Relaxed crystal structures

Lu3NiGa3Ge2 (P-62m), relaxed in r2SCAN:
{"group": "P-62m", "cell": {"a": 6.815, "c": 4.044}, "sites": [["Lu", "3f", 0.4002, 0, 0], ["Ni", "1a", 0, 0, 0], ["Ge", "2d", "1/3", "2/3", 0.5], ["Ga", "3g", 0.7699, 0, 0.5]]}

Hf3NiZn3Ga2 (P-62m), relaxed in r2SCAN:
{"group": "P-62m", "cell": {"a": 6.413, "c": 4.047}, "sites": [["Hf", "3f", 0.4062, 0, 0], ["Ni", "1a", 0, 0, 0], ["Ga", "2d", "1/3", "2/3", 0.5], ["Zn", "3g", 0.7648, 0, 0.5]]}

Ca3NiGa3Ge2 (P-62m), relaxed in PBE:
{"group": "P-62m", "cell": {"a": 6.999, "c": 4.29}, "sites": [["Ca", "3f", 0.4138, 0, 0], ["Ni", "1a", 0, 0, 0], ["Ge", "2d", "1/3", "2/3", 0.5], ["Ga", "3g", 0.7707, 0, 0.5]]}

Y3NiGa5 (P-62m), relaxed in r2SCAN:
{"group": "P-62m", "cell": {"a": 6.867, "c": 4.213}, "sites": [["Y", "3f", 0.4041, 0, 0], ["Ni", "1a", 0, 0, 0], ["Ga", "2d", "1/3", "2/3", 0.5], ["Ga", "3g", 0.766, 0, 0.5]]}

Y3NiIn3Ga2 (P-62m), relaxed in r2SCAN:
{"group": "P-62m", "cell": {"a": 7.196, "c": 4.316}, "sites": [["Y", "3f", 0.4056, 0, 0], ["Ni", "1a", 0, 0, 0], ["Ga", "2d", "1/3", "2/3", 0.5], ["In", "3g", 0.7566, 0, 0.5]]}

Mg6NiGa2 (P-62m), relaxed in PBE:
{"group": "P-62m", "cell": {"a": 7.794, "c": 3.267}, "sites": [["Mg", "3f", 0.3762, 0, 0], ["Ni", "1a", 0, 0, 0], ["Ga", "2d", "1/3", "2/3", 0.5], ["Mg", "3g", 0.7405, 0, 0.5]]}

Mg6NiZn2 (P-62m), no spin, relaxed in r2SCAN:
{"group": "P-62m", "cell": {"a": 7.7, "c": 3.195}, "sites": [["Mg", "3f", 0.3815, 0, 0], ["Ni", "1a", 0, 0, 0], ["Zn", "2d", "1/3", "2/3", 0.5], ["Mg", "3g", 0.7377, 0, 0.5]]}

Mg6NiSi2 (P-62m), relaxed in PBE:
{"group": "P-62m", "cell": {"a": 7.551, "c": 3.349}, "sites": [["Mg", "3f", 0.3815, 0, 0], ["Ni", "1a", 0, 0, 0], ["Si", "2d", "1/3", "2/3", 0.5], ["Mg", "3g", 0.74, 0, 0.5]]}

Ca3NiGa2Ge3 (P-62m), relaxed in PBE:
{"group": "P-62m", "cell": {"a": 7.319, "c": 4.036}, "sites": [["Ca", "3f", 0.3941, 0, 0], ["Ni", "1a", 0, 0, 0], ["Ga", "2d", "1/3", "2/3", 0.5], ["Ge", "3g", 0.773, 0, 0.5]]}

Lu3NiZn3Ge2 (P-62m), relaxed in r2SCAN:
{"group": "P-62m", "cell": {"a": 6.717, "c": 4.093}, "sites": [["Lu", "3f", 0.4061, 0, 0], ["Ni", "1a", 0, 0, 0], ["Ge", "2d", "1/3", "2/3", 0.5], ["Zn", "3g", 0.7697, 0, 0.5]]}

Y3NiGa3Si2 (P-62m), relaxed in r2SCAN:
{"group": "P-62m", "cell": {"a": 6.847, "c": 4.142}, "sites": [["Y", "3f", 0.4033, 0, 0], ["Ni", "1a", 0, 0, 0], ["Si", "2d", "1/3", "2/3", 0.5], ["Ga", "3g", 0.7664, 0, 0.5]]}

Ni6Si2B (P-62m), relaxed in PBE:
{"group": "P-62m", "cell": {"a": 6.119, "c": 2.87}, "sites": [["Ni", "3f", 0.3897, 0, 0], ["B", "1a", 0, 0, 0], ["Si", "2d", "1/3", "2/3", 0.5], ["Ni", "3g", 0.7556, 0, 0.5]]}

Mg6NiGa2 (P-62m), no spin, relaxed in r2SCAN:
{"group": "P-62m", "cell": {"a": 7.741, "c": 3.212}, "sites": [["Mg", "3f", 0.3775, 0, 0], ["Ni", "1a", 0, 0, 0], ["Ga", "2d", "1/3", "2/3", 0.5], ["Mg", "3g", 0.7398, 0, 0.5]]}
